Relaxed structures from a DFT study of these cases:
- the reaction SiMe3(OMe) → C4H11OSi* + H* (by C-H scission; SiMe3(OMe) = methoxytrimethylsilane) on bare Ru(0001)
- the reaction SiMe3(OMe) → SiMe3* + OMe* (SiMe3(OMe) = methoxytrimethylsilane) on bare Ru(0001)
- methoxytrimethylsilane adsorbed on bare Ru(0001)

They can include metastable forms and reference structures, such as a clean host or a free molecule. Learned potentials proposed many of the starting structures, and made any amorphous part.

A slab (C4H12ORu64Si), relaxed in r2SCAN+rVV10 with the first 32 atoms held:
82
Lattice="10.788 0 0 -5.394 9.3427 0 0 0 27.5" pbc="T T F"
Ru 0 1.557 6
Ru 2.697 1.557 6
Ru 5.394 1.557 6
Ru 8.091 1.557 6
Ru -1.348 3.893 6
Ru 1.348 3.893 6
Ru 4.045 3.893 6
Ru 6.743 3.893 6
Ru -2.697 6.228 6
Ru 0 6.228 6
Ru 2.697 6.228 6
Ru 5.394 6.228 6
Ru -4.045 8.564 6
Ru -1.348 8.564 6
Ru 1.348 8.564 6
Ru 4.045 8.564 6
Ru 1.348 0.779 8.126
Ru 4.045 0.779 8.126
Ru 6.743 0.779 8.126
Ru 9.44 0.779 8.126
Ru 0 3.114 8.126
Ru 2.697 3.114 8.126
Ru 5.394 3.114 8.126
Ru 8.091 3.114 8.126
Ru -1.348 5.45 8.126
Ru 1.348 5.45 8.126
Ru 4.045 5.45 8.126
Ru 6.743 5.45 8.126
Ru -2.697 7.786 8.126
Ru 0 7.786 8.126
Ru 2.697 7.786 8.126
Ru 5.394 7.786 8.126
Ru 4.041 3.893 10.249
Ru 1.345 8.566 10.245
Ru 4.045 8.564 10.247
Ru 0.005 1.56 10.26
Ru 2.688 1.556 10.269
Ru 5.395 1.56 10.256
Ru 8.087 1.557 10.262
Ru -1.348 3.894 10.252
Ru 1.348 3.89 10.251
Ru 6.739 3.894 10.251
Ru -2.699 6.234 10.256
Ru -0.003 6.235 10.253
Ru 2.696 6.233 10.25
Ru 5.39 6.233 10.253
Ru -4.047 8.571 10.259
Ru -1.352 8.565 10.258
Ru 4.061 0.782 12.327
Ru 6.757 0.779 12.298
Ru 9.41 0.786 12.296
Ru -0.006 3.146 12.293
Ru 5.409 3.135 12.294
Ru 8.08 3.119 12.3
Ru 2.685 3.151 12.292
Ru -1.348 5.456 12.304
Ru 1.347 5.453 12.303
Ru 4.039 5.45 12.304
Ru 6.737 5.456 12.3
Ru -2.703 7.751 12.299
Ru 0.008 7.769 12.299
Ru 2.688 7.789 12.303
Ru 5.385 7.754 12.292
Ru 1.33 0.778 12.369
H 4.291 0.249 14.316
H 9.888 1.181 14.565
O 1.124 0.788 14.694
H 3.859 1.995 14.674
H 4.905 8.834 15.002
C -0.216 0.541 15.147
C 3.938 0.982 15.085
H -2.862 7.363 15.158
Si 2.338 0.396 15.815
H 4.754 0.994 15.813
C -3.056 7.905 16.092
H -0.324 0.82 16.199
H -4.01 7.546 16.486
H -2.275 7.624 16.804
H 1.8 2.389 17.185
C 1.998 1.334 17.391
H 1.161 0.934 17.965
H 2.882 1.284 18.032

A slab (C4H12ORu64Si), relaxed in r2SCAN+rVV10 with the first 32 atoms held:
82
Lattice="10.788 0 0 -5.394 9.3427 0 0 0 27.5" pbc="T T F"
Ru 0 1.557 6
Ru 2.697 1.557 6
Ru 5.394 1.557 6
Ru 8.091 1.557 6
Ru -1.348 3.893 6
Ru 1.348 3.893 6
Ru 4.045 3.893 6
Ru 6.743 3.893 6
Ru -2.697 6.228 6
Ru 0 6.228 6
Ru 2.697 6.228 6
Ru 5.394 6.228 6
Ru -4.045 8.564 6
Ru -1.348 8.564 6
Ru 1.348 8.564 6
Ru 4.045 8.564 6
Ru 1.348 0.779 8.126
Ru 4.045 0.779 8.126
Ru 6.743 0.779 8.126
Ru 9.44 0.779 8.126
Ru 0 3.114 8.126
Ru 2.697 3.114 8.126
Ru 5.394 3.114 8.126
Ru 8.091 3.114 8.126
Ru -1.348 5.45 8.126
Ru 1.348 5.45 8.126
Ru 4.045 5.45 8.126
Ru 6.743 5.45 8.126
Ru -2.697 7.786 8.126
Ru 0 7.786 8.126
Ru 2.697 7.786 8.126
Ru 5.394 7.786 8.126
Ru 5.394 1.557 10.249
Ru -1.35 3.894 10.246
Ru -2.698 6.23 10.244
Ru -0.002 6.23 10.247
Ru -0.001 1.556 10.251
Ru 2.691 1.557 10.255
Ru 8.089 1.558 10.256
Ru 1.345 3.895 10.254
Ru 4.042 3.898 10.254
Ru 6.742 3.895 10.259
Ru 2.698 6.23 10.251
Ru 5.389 6.237 10.26
Ru -4.055 8.564 10.26
Ru -1.351 8.564 10.258
Ru 1.347 8.566 10.255
Ru 4.046 8.564 10.272
Ru 1.367 0.799 12.297
Ru 4.043 0.78 12.302
Ru 6.725 0.788 12.299
Ru 9.43 0.803 12.312
Ru 0.001 3.125 12.299
Ru 2.69 3.119 12.305
Ru 5.392 3.115 12.302
Ru 8.086 3.124 12.299
Ru -1.344 5.447 12.3
Ru 1.34 5.445 12.3
Ru 4.036 5.424 12.297
Ru 6.746 5.42 12.292
Ru -2.669 7.798 12.291
Ru -0.01 7.786 12.299
Ru 2.67 7.781 12.309
Ru 5.396 7.784 12.373
H 9.089 1.121 14.557
H 2.225 7.836 14.602
H 6.673 5.97 14.731
O 5.536 7.702 14.672
H -3.192 7.505 14.75
C 6.695 6.998 15.123
H -0.131 1.323 15.367
C 9.675 0.851 15.455
H 2.867 6.426 15.46
C 2.764 7.513 15.509
Si 4.397 8.363 15.742
H 6.735 6.959 16.212
H 9.14 1.324 16.286
H 2.095 7.759 16.341
C 4.978 8.075 17.492
H -4.849 8.548 17.708
H 5.044 7.018 17.757
H 4.238 8.528 18.159

A slab (C4H12ORu64Si), relaxed in r2SCAN+rVV10 with the first 32 atoms held:
82
Lattice="10.788 0 0 -5.394 9.3427 0 0 0 27.5" pbc="T T F"
Ru 0 1.557 6
Ru 2.697 1.557 6
Ru 5.394 1.557 6
Ru 8.091 1.557 6
Ru -1.348 3.893 6
Ru 1.348 3.893 6
Ru 4.045 3.893 6
Ru 6.743 3.893 6
Ru -2.697 6.228 6
Ru 0 6.228 6
Ru 2.697 6.228 6
Ru 5.394 6.228 6
Ru -4.045 8.564 6
Ru -1.348 8.564 6
Ru 1.348 8.564 6
Ru 4.045 8.564 6
Ru 1.348 0.779 8.126
Ru 4.045 0.779 8.126
Ru 6.743 0.779 8.126
Ru 9.44 0.779 8.126
Ru 0 3.114 8.126
Ru 2.697 3.114 8.126
Ru 5.394 3.114 8.126
Ru 8.091 3.114 8.126
Ru -1.348 5.45 8.126
Ru 1.348 5.45 8.126
Ru 4.045 5.45 8.126
Ru 6.743 5.45 8.126
Ru -2.697 7.786 8.126
Ru 0 7.786 8.126
Ru 2.697 7.786 8.126
Ru 5.394 7.786 8.126
Ru 5.394 1.559 10.249
Ru -2.698 6.228 10.248
Ru -4.048 8.567 10.25
Ru -0.004 1.561 10.257
Ru 2.692 1.557 10.252
Ru 8.09 1.559 10.266
Ru -1.35 3.893 10.259
Ru 1.344 3.893 10.256
Ru 4.045 3.893 10.255
Ru 6.738 3.894 10.255
Ru -0.005 6.228 10.253
Ru 2.694 6.231 10.252
Ru 5.393 6.229 10.256
Ru -1.352 8.566 10.251
Ru 1.346 8.569 10.253
Ru 4.042 8.567 10.257
Ru 1.351 0.779 12.302
Ru 4.045 0.783 12.303
Ru 6.72 0.758 12.298
Ru 9.443 0.757 12.317
Ru 0.02 3.124 12.306
Ru 2.696 3.11 12.303
Ru 5.367 3.117 12.298
Ru 8.077 3.124 12.341
Ru -1.341 5.473 12.295
Ru 1.343 5.456 12.3
Ru 4.044 5.452 12.303
Ru 6.725 5.472 12.296
Ru -2.703 7.784 12.305
Ru -0.005 7.788 12.303
Ru 2.687 7.783 12.301
Ru 5.398 7.781 12.299
H 8.206 2.532 14.3
H 9.321 0.573 14.633
H 8.027 4.292 14.783
H 0.409 3.141 14.898
C 7.963 3.254 15.125
H 0.155 0.616 15.379
H 6.938 3.04 15.434
C 9.883 0.43 15.588
H 0.018 4.681 15.654
C 0.095 3.607 15.845
H 4.353 8.726 15.867
Si -1.522 2.899 16.435
O 9.386 1.257 16.609
H 0.906 3.444 16.56
C -2.045 3.555 18.086
H -2.188 4.638 18.052
H 7.805 3.099 18.408
H -1.287 3.337 18.842

A slab (C4H12ORu64Si), relaxed in r2SCAN+rVV10 with the first 32 atoms held:
82
Lattice="10.788 0 0 -5.394 9.3427 0 0 0 27.5" pbc="T T F"
Ru 0 1.557 6
Ru 2.697 1.557 6
Ru 5.394 1.557 6
Ru 8.091 1.557 6
Ru -1.348 3.893 6
Ru 1.348 3.893 6
Ru 4.045 3.893 6
Ru 6.743 3.893 6
Ru -2.697 6.228 6
Ru 0 6.228 6
Ru 2.697 6.228 6
Ru 5.394 6.228 6
Ru -4.045 8.564 6
Ru -1.348 8.564 6
Ru 1.348 8.564 6
Ru 4.045 8.564 6
Ru 1.348 0.779 8.126
Ru 4.045 0.779 8.126
Ru 6.743 0.779 8.126
Ru 9.44 0.779 8.126
Ru 0 3.114 8.126
Ru 2.697 3.114 8.126
Ru 5.394 3.114 8.126
Ru 8.091 3.114 8.126
Ru -1.348 5.45 8.126
Ru 1.348 5.45 8.126
Ru 4.045 5.45 8.126
Ru 6.743 5.45 8.126
Ru -2.697 7.786 8.126
Ru 0 7.786 8.126
Ru 2.697 7.786 8.126
Ru 5.394 7.786 8.126
Ru -0.003 6.232 10.249
Ru 1.343 8.564 10.25
Ru 0.003 1.555 10.257
Ru 2.692 1.555 10.264
Ru 5.39 1.557 10.255
Ru 8.088 1.558 10.252
Ru -1.35 3.896 10.254
Ru 1.349 3.89 10.252
Ru 4.04 3.894 10.252
Ru 6.74 3.894 10.252
Ru -2.698 6.23 10.256
Ru 2.695 6.229 10.25
Ru 5.391 6.233 10.252
Ru -4.047 8.57 10.266
Ru -1.351 8.567 10.259
Ru 4.048 8.566 10.252
Ru 4.066 0.788 12.308
Ru 6.745 0.777 12.301
Ru 9.41 0.769 12.29
Ru -0.006 3.141 12.293
Ru 2.706 3.14 12.296
Ru 5.396 3.123 12.297
Ru 8.078 3.121 12.297
Ru -1.344 5.445 12.299
Ru 6.733 5.44 12.296
Ru 1.344 5.453 12.304
Ru 4.041 5.453 12.305
Ru -2.692 7.768 12.315
Ru 0.012 7.782 12.3
Ru 2.693 7.788 12.303
Ru 5.371 7.769 12.296
Ru 1.342 0.783 12.375
H -2.308 7.51 14.523
H 4.502 0.813 14.678
O 1.194 0.879 14.678
H 0.174 2.685 14.698
H 9.942 1.215 14.785
C 0.092 1.672 15.125
H -3.891 7.251 15.296
C -2.921 7.738 15.415
C 3.948 1.095 15.588
H 3.83 2.181 15.572
Si 2.323 0.214 15.757
H 0.079 1.753 16.212
H -2.392 7.247 16.24
H 4.603 0.833 16.427
C 1.689 0.432 17.499
H -4.687 9.322 17.652
H 1.642 1.476 17.816
H -3.005 9.267 18.168

A slab (C4H12ORu64Si), relaxed in r2SCAN+rVV10 with the first 32 atoms held:
82
Lattice="10.788 0 0 -5.394 9.3427 0 0 0 27.5" pbc="T T F"
Ru 0 1.557 6
Ru 2.697 1.557 6
Ru 5.394 1.557 6
Ru 8.091 1.557 6
Ru -1.348 3.893 6
Ru 1.348 3.893 6
Ru 4.045 3.893 6
Ru 6.743 3.893 6
Ru -2.697 6.228 6
Ru 0 6.228 6
Ru 2.697 6.228 6
Ru 5.394 6.228 6
Ru -4.045 8.564 6
Ru -1.348 8.564 6
Ru 1.348 8.564 6
Ru 4.045 8.564 6
Ru 1.348 0.779 8.126
Ru 4.045 0.779 8.126
Ru 6.743 0.779 8.126
Ru 9.44 0.779 8.126
Ru 0 3.114 8.126
Ru 2.697 3.114 8.126
Ru 5.394 3.114 8.126
Ru 8.091 3.114 8.126
Ru -1.348 5.45 8.126
Ru 1.348 5.45 8.126
Ru 4.045 5.45 8.126
Ru 6.743 5.45 8.126
Ru -2.697 7.786 8.126
Ru 0 7.786 8.126
Ru 2.697 7.786 8.126
Ru 5.394 7.786 8.126
Ru 5.391 1.558 10.25
Ru 1.345 3.897 10.25
Ru 6.741 3.896 10.248
Ru -0.001 1.561 10.256
Ru 2.697 1.558 10.253
Ru 8.088 1.559 10.256
Ru -1.35 3.893 10.256
Ru 4.044 3.892 10.251
Ru -2.7 6.231 10.258
Ru -0.001 6.23 10.266
Ru 2.691 6.229 10.253
Ru 5.395 6.229 10.253
Ru -4.046 8.564 10.256
Ru -1.353 8.565 10.255
Ru 1.347 8.565 10.256
Ru 4.043 8.564 10.253
Ru 1.349 0.785 12.302
Ru 4.039 0.787 12.303
Ru 6.742 0.791 12.3
Ru 9.435 0.784 12.303
Ru 0.007 3.096 12.299
Ru 2.69 3.119 12.305
Ru 5.396 3.117 12.305
Ru 8.078 3.093 12.296
Ru -1.353 5.441 12.342
Ru 1.374 5.449 12.298
Ru 4.042 5.45 12.302
Ru 6.713 5.452 12.295
Ru -2.719 7.806 12.304
Ru 0.014 7.808 12.316
Ru 2.7 7.785 12.301
Ru 5.389 7.784 12.301
H -0.957 5.94 14.272
H 0.214 7.844 14.653
H -2.3 4.795 14.786
H -2.991 8.176 14.954
C -1.389 5.315 15.099
H -0.63 4.584 15.381
H -0.679 9.205 15.385
H 6.702 6.979 15.635
C 0.028 8.397 15.605
C -3.223 7.609 15.867
H 0.988 8.825 15.899
Si -1.771 6.59 16.432
O -0.432 7.543 16.622
H -3.528 8.336 16.625
H -2.907 5.078 18.009
C -2.057 5.762 18.063
H -1.18 5.188 18.368
H -2.266 6.499 18.841

A slab (C4H12ORu64Si), relaxed in r2SCAN+rVV10 with the first 32 atoms held:
82
Lattice="10.788 0 0 -5.394 9.3427 0 0 0 27.5" pbc="T T F"
Ru 0 1.557 6
Ru 2.697 1.557 6
Ru 5.394 1.557 6
Ru 8.091 1.557 6
Ru -1.348 3.893 6
Ru 1.348 3.893 6
Ru 4.045 3.893 6
Ru 6.743 3.893 6
Ru -2.697 6.228 6
Ru 0 6.228 6
Ru 2.697 6.228 6
Ru 5.394 6.228 6
Ru -4.045 8.564 6
Ru -1.348 8.564 6
Ru 1.348 8.564 6
Ru 4.045 8.564 6
Ru 1.348 0.779 8.126
Ru 4.045 0.779 8.126
Ru 6.743 0.779 8.126
Ru 9.44 0.779 8.126
Ru 0 3.114 8.126
Ru 2.697 3.114 8.126
Ru 5.394 3.114 8.126
Ru 8.091 3.114 8.126
Ru -1.348 5.45 8.126
Ru 1.348 5.45 8.126
Ru 4.045 5.45 8.126
Ru 6.743 5.45 8.126
Ru -2.697 7.786 8.126
Ru 0 7.786 8.126
Ru 2.697 7.786 8.126
Ru 5.394 7.786 8.126
Ru 5.396 1.556 10.25
Ru 6.74 3.897 10.25
Ru -2.697 6.23 10.245
Ru 5.39 6.228 10.248
Ru -0.004 1.559 10.252
Ru 2.696 1.557 10.251
Ru 8.086 1.555 10.251
Ru -1.35 3.898 10.252
Ru 1.345 3.898 10.255
Ru 4.045 3.898 10.253
Ru -0.001 6.229 10.258
Ru 2.695 6.235 10.26
Ru -4.045 8.565 10.261
Ru -1.354 8.567 10.256
Ru 1.352 8.564 10.269
Ru 4.036 8.566 10.259
Ru 1.351 0.786 12.3
Ru 4.027 0.799 12.294
Ru 6.744 0.814 12.294
Ru 9.44 0.812 12.292
Ru -0.007 3.118 12.304
Ru 2.697 3.118 12.299
Ru 5.393 3.115 12.304
Ru 8.087 3.117 12.302
Ru -1.364 5.437 12.301
Ru 1.347 5.42 12.301
Ru 4.05 5.418 12.291
Ru 6.745 5.452 12.303
Ru -2.714 7.785 12.297
Ru -0.025 7.788 12.325
Ru 5.414 7.792 12.297
Ru 2.707 7.784 12.369
H -0.307 7.365 14.356
H 4.932 8.261 14.524
O 2.927 7.8 14.686
H 0.217 9.059 14.775
H 1.349 5.023 15.024
H 4.587 6.574 15.032
C 4.277 7.618 15.136
C 0.118 8.033 15.144
Si 1.716 7.353 15.792
H -0.663 8.035 15.911
C 1.672 5.505 15.955
H 2.648 5.088 16.214
H 4.383 7.946 16.173
H 0.964 5.21 16.736
H 2.324 9.226 17.301
C 2.107 8.163 17.426
H 2.943 7.7 17.952
H 1.232 8.08 18.077

A slab (C4H12ORu64Si), relaxed in r2SCAN+rVV10 with the first 32 atoms held:
82
Lattice="10.788 0 0 -5.394 9.3427 0 0 0 27.5" pbc="T T F"
Ru 0 1.557 6
Ru 2.697 1.557 6
Ru 5.394 1.557 6
Ru 8.091 1.557 6
Ru -1.348 3.893 6
Ru 1.348 3.893 6
Ru 4.045 3.893 6
Ru 6.743 3.893 6
Ru -2.697 6.228 6
Ru 0 6.228 6
Ru 2.697 6.228 6
Ru 5.394 6.228 6
Ru -4.045 8.564 6
Ru -1.348 8.564 6
Ru 1.348 8.564 6
Ru 4.045 8.564 6
Ru 1.348 0.779 8.126
Ru 4.045 0.779 8.126
Ru 6.743 0.779 8.126
Ru 9.44 0.779 8.126
Ru 0 3.114 8.126
Ru 2.697 3.114 8.126
Ru 5.394 3.114 8.126
Ru 8.091 3.114 8.126
Ru -1.348 5.45 8.126
Ru 1.348 5.45 8.126
Ru 4.045 5.45 8.126
Ru 6.743 5.45 8.126
Ru -2.697 7.786 8.126
Ru 0 7.786 8.126
Ru 2.697 7.786 8.126
Ru 5.394 7.786 8.126
Ru 5.39 1.571 10.248
Ru 8.099 1.567 10.248
Ru -2.695 6.231 10.244
Ru -0.003 6.224 10.228
Ru 5.39 6.233 10.241
Ru -1.349 8.555 10.249
Ru 1.349 8.561 10.244
Ru -0.004 1.557 10.257
Ru 2.69 1.568 10.259
Ru -1.356 3.898 10.256
Ru 1.347 3.896 10.256
Ru 4.043 3.896 10.256
Ru 6.739 3.892 10.253
Ru 2.69 6.234 10.256
Ru -4.049 8.566 10.26
Ru 4.037 8.565 10.259
Ru 1.333 0.805 12.33
Ru 4.046 0.776 12.306
Ru 6.724 0.799 12.297
Ru 9.447 0.808 12.297
Ru -0.007 3.111 12.303
Ru 2.68 3.137 12.303
Ru 8.1 3.135 12.302
Ru 5.384 3.159 12.3
Ru 1.333 5.428 12.288
Ru 4.053 5.436 12.289
Ru 6.736 5.439 12.299
Ru -1.358 5.463 12.294
Ru -2.715 7.762 12.327
Ru -0.009 7.843 12.323
Ru 5.4 7.786 12.319
Ru 2.705 7.769 12.35
H -4.044 8.573 13.399
C 0.165 9.175 14.035
H 6.323 0.697 14.17
H 4.628 0.273 14.464
O 2.484 7.74 14.59
H 0.174 5.722 14.987
H 3.488 5.994 15.099
H 4.466 7.485 15.079
C 3.496 7.061 15.348
Si 0.973 8.056 15.3
C 0.1 6.485 15.767
H -0.965 6.682 15.921
H 3.322 7.196 16.418
H 7.316 0.594 16.605
H 0.505 6.076 16.697
C 1.307 9.063 16.836
H 5.753 0.081 17.246
H 1.801 8.494 17.626

A slab (C4H12ORu64Si), relaxed in r2SCAN+rVV10 with the first 32 atoms held:
82
Lattice="10.788 0 0 -5.394 9.3427 0 0 0 27.5" pbc="T T F"
Ru 0 1.557 6
Ru 2.697 1.557 6
Ru 5.394 1.557 6
Ru 8.091 1.557 6
Ru -1.348 3.893 6
Ru 1.349 3.893 6
Ru 4.046 3.893 6
Ru 6.743 3.893 6
Ru -2.697 6.229 6
Ru 0 6.229 6
Ru 2.697 6.229 6
Ru 5.394 6.229 6
Ru -4.045 8.564 6
Ru -1.348 8.564 6
Ru 1.349 8.564 6
Ru 4.046 8.564 6
Ru 1.349 0.779 8.126
Ru 4.045 0.779 8.126
Ru 6.743 0.779 8.126
Ru 9.44 0.779 8.126
Ru 0 3.114 8.126
Ru 2.697 3.114 8.126
Ru 5.394 3.114 8.126
Ru 8.091 3.114 8.126
Ru -1.348 5.45 8.126
Ru 1.349 5.45 8.126
Ru 4.046 5.45 8.126
Ru 6.743 5.45 8.126
Ru -2.697 7.786 8.126
Ru 0 7.786 8.126
Ru 2.697 7.786 8.126
Ru 5.394 7.786 8.126
Ru 2.695 1.559 10.238
Ru 5.389 1.558 10.242
Ru 8.096 1.567 10.247
Ru 4.041 3.891 10.243
Ru -0.007 6.226 10.244
Ru 4.044 8.566 10.215
Ru -0.004 1.562 10.262
Ru -1.348 3.899 10.253
Ru 1.346 3.894 10.284
Ru 6.742 3.893 10.257
Ru -2.694 6.226 10.255
Ru 2.688 6.231 10.256
Ru 5.404 6.234 10.258
Ru -4.045 8.556 10.262
Ru -1.349 8.566 10.254
Ru 1.343 8.556 10.251
Ru 9.429 0.746 12.299
Ru 1.395 0.776 12.284
Ru 4.045 0.776 12.294
Ru 6.704 0.803 12.289
Ru 2.711 3.116 12.34
Ru 5.397 3.112 12.294
Ru 8.055 3.126 12.29
Ru 4.062 5.417 12.285
Ru 6.743 5.445 12.302
Ru -1.37 5.473 12.303
Ru 1.348 5.468 12.341
Ru -2.693 7.79 12.302
Ru -0.008 7.789 12.294
Ru 2.696 7.787 12.316
Ru 5.39 7.786 12.33
Ru -0.006 3.117 12.406
O 4.049 8.561 13.817
H -0.913 2.571 14.178
Si 1.459 3.911 14.443
C -0.198 3.043 14.908
H 0.571 6.248 15.045
H 2.859 1.927 15.203
C 4.106 8.576 15.24
H 2.309 6.108 15.345
H 3.746 3.442 15.401
H -0.816 3.765 15.447
C 1.36 5.571 15.379
C 2.76 2.979 15.474
H 0.073 2.204 15.555
H 4.157 7.549 15.608
H 3.213 9.071 15.63
H 5.003 9.116 15.554
H 1.155 5.298 16.422
H 2.422 3.043 16.517

A slab (C4H12ORu64Si), relaxed in r2SCAN+rVV10 with the first 32 atoms held:
82
Lattice="10.788 0 0 -5.394 9.3427 0 0 0 27.5" pbc="T T F"
Ru 0 1.557 6
Ru 2.697 1.557 6
Ru 5.394 1.557 6
Ru 8.091 1.557 6
Ru -1.348 3.893 6
Ru 1.348 3.893 6
Ru 4.045 3.893 6
Ru 6.743 3.893 6
Ru -2.697 6.228 6
Ru 0 6.228 6
Ru 2.697 6.228 6
Ru 5.394 6.228 6
Ru -4.045 8.564 6
Ru -1.348 8.564 6
Ru 1.348 8.564 6
Ru 4.045 8.564 6
Ru 1.348 0.779 8.126
Ru 4.045 0.779 8.126
Ru 6.743 0.779 8.126
Ru 9.44 0.779 8.126
Ru 0 3.114 8.126
Ru 2.697 3.114 8.126
Ru 5.394 3.114 8.126
Ru 8.091 3.114 8.126
Ru -1.348 5.45 8.126
Ru 1.348 5.45 8.126
Ru 4.045 5.45 8.126
Ru 6.743 5.45 8.126
Ru -2.697 7.786 8.126
Ru 0 7.786 8.126
Ru 2.697 7.786 8.126
Ru 5.394 7.786 8.126
Ru 4.051 3.897 10.212
Ru -0.003 6.226 10.245
Ru -1.353 8.567 10.249
Ru 4.042 8.568 10.215
Ru -0.007 1.561 10.286
Ru 2.697 1.563 10.255
Ru 5.384 1.559 10.252
Ru 8.098 1.565 10.254
Ru -1.357 3.894 10.256
Ru 1.345 3.889 10.261
Ru 6.745 3.892 10.256
Ru -2.694 6.23 10.261
Ru 2.684 6.227 10.254
Ru 5.401 6.236 10.259
Ru -4.051 8.556 10.27
Ru 1.342 8.555 10.251
Ru 4.075 0.778 12.295
Ru 6.705 0.804 12.287
Ru 9.408 0.75 12.314
Ru 2.7 3.129 12.321
Ru 5.391 3.11 12.293
Ru 8.043 3.117 12.297
Ru 4.036 5.408 12.28
Ru 6.744 5.447 12.299
Ru -1.362 5.479 12.298
Ru 1.352 5.479 12.298
Ru -2.682 7.758 12.294
Ru -0.01 7.782 12.301
Ru 2.689 7.776 12.322
Ru 5.371 7.766 12.322
Ru 1.39 0.771 12.355
Ru -0.016 3.148 12.373
O 3.98 8.535 13.828
H -0.916 3.407 14.18
H -4.105 9.236 14.282
Si 1.677 2.567 14.434
C 1.66 0.718 14.94
C -0.068 3.228 14.899
H 2.671 0.423 15.225
C 3.747 8.426 15.231
H 0.06 4.196 15.388
H 3.701 7.369 15.502
H 2.799 8.913 15.473
H -0.509 2.507 15.594
H 3.797 2.989 15.687
H 2.775 4.429 15.664
H 1.004 0.658 15.814
C 2.768 3.342 15.769
H 4.563 8.908 15.773
H 2.381 3.085 16.762
